Relaxed surfaces of NbSi2 (P6422)

Miller indices refer to the conventional cell with roughly a = 4.8 Å, c = 6.6 Å. A slab's termination, or an adsorbate's site, needn't be the most stable one. Unless it was free, the lattice is the bulk crystal's, which may come from another functional.

A (11-21) slab (12 Nb and 24 Si atoms), relaxed in RPBE:
36
Lattice="8.2148 0 0 3.9469 7.2045 0 0 0 22.455" pbc="T T F"
Si 1.818 0.238 7.448
Nb 8.571 2.626 7.587
Si 7.099 4.904 7.591
Si 4.549 4.535 7.781
Si 6.098 1.884 7.856
Nb 11.476 6.849 7.896
Si 2.829 2.491 8.122
Si 9.608 4.966 8.152
Nb 4.26 0.069 8.297
Si 7.139 3.461 9.671
Si 8.611 0.976 9.792
Nb 5.746 5.826 9.761
Nb 4.617 2.76 9.989
Si 3.192 5.223 10.03
Si 6.136 0.308 10.109
Nb 9.658 3.281 10.438
Si 8.32 5.67 10.412
Si 2.859 0.896 10.498
Nb 7.168 1.806 12.017
Si 5.716 4.128 12.043
Si 4.311 6.623 11.957
Si 3.253 3.466 12.346
Si 4.624 1.206 12.425
Nb 10.047 5.977 12.466
Si 1.478 1.617 12.663
Nb 6.816 6.46 12.694
Si 8.221 4.101 12.784
Nb 4.364 4.997 14.158
Si 7.196 0.211 14.333
Si 5.714 2.659 14.303
Nb 3.166 1.926 14.559
Si 10.104 4.257 14.599
Si 8.523 6.89 14.674
Nb 8.265 2.445 14.868
Si 6.975 4.83 14.864
Si 1.442 0.015 15.007

A (11-21) slab with H added as an adsorbate (1 H, 12 Nb and 24 Si atoms), relaxed in RPBE with the first 18 atoms held:
37
Lattice="8.2148 0 0 3.9469 7.2045 0 0 0 22.455" pbc="T T F"
Si 1.818 0.238 6.198
Nb 8.571 2.626 6.337
Si 7.099 4.904 6.341
Si 4.549 4.535 6.531
Si 6.098 1.884 6.606
Nb 11.476 6.849 6.646
Si 2.829 2.491 6.872
Si 9.608 4.966 6.902
Nb 4.26 0.069 7.047
Si 7.139 3.461 8.421
Si 8.611 0.976 8.542
Nb 5.746 5.826 8.511
Nb 4.617 2.76 8.739
Si 3.192 5.223 8.78
Si 6.136 0.308 8.859
Si 2.859 0.896 9.248
Nb 9.658 3.281 9.188
Si 8.32 5.67 9.162
Nb 7.183 1.806 10.741
Si 4.309 6.623 10.716
Si 5.706 4.145 10.79
Si 3.253 3.477 11.1
Si 4.632 1.195 11.158
Nb 10.03 5.982 11.217
Si 1.492 1.623 11.419
Si 8.208 4.096 11.514
Nb 6.822 6.458 11.456
Si 5.792 2.615 12.944
Nb 4.358 4.927 12.972
Si 7.205 0.21 13.06
Nb 3.196 1.992 13.348
Si 9.998 4.305 13.318
Si 8.507 6.899 13.466
Nb 8.286 2.434 13.61
Si 6.971 4.818 13.638
Si 1.458 0.028 13.75
H 4.063 3.518 14.335

A (11-21) slab with H added as an adsorbate (1 H, 12 Nb and 24 Si atoms), relaxed in RPBE with the first 18 atoms held:
37
Lattice="8.2148 0 0 3.9469 7.2045 0 0 0 22.455" pbc="T T F"
Si 1.818 0.238 6.198
Nb 8.571 2.626 6.337
Si 7.099 4.904 6.341
Si 4.549 4.535 6.531
Si 6.098 1.884 6.606
Nb 11.476 6.849 6.646
Si 2.829 2.491 6.872
Si 9.608 4.966 6.902
Nb 4.26 0.069 7.047
Si 7.139 3.461 8.421
Si 8.611 0.976 8.542
Nb 5.746 5.826 8.511
Nb 4.617 2.76 8.739
Si 3.192 5.223 8.78
Si 6.136 0.308 8.859
Si 2.859 0.896 9.248
Nb 9.658 3.281 9.188
Si 8.32 5.67 9.162
Si 4.316 6.633 10.703
Nb 7.169 1.811 10.758
Si 5.723 4.14 10.786
Si 3.254 3.472 11.084
Si 4.635 1.211 11.179
Nb 10.06 5.973 11.2
Si 1.475 1.631 11.411
Nb 6.814 6.478 11.478
Si 8.218 4.106 11.55
Nb 4.346 5.003 12.891
Si 5.71 2.685 13.032
Si 7.15 0.234 13.099
Nb 3.166 1.911 13.315
Si 10.113 4.252 13.373
Si 8.552 6.739 13.394
Nb 8.258 2.451 13.624
Si 1.382 0.036 13.727
Si 6.934 4.826 13.658
H 4.214 0.694 14.484
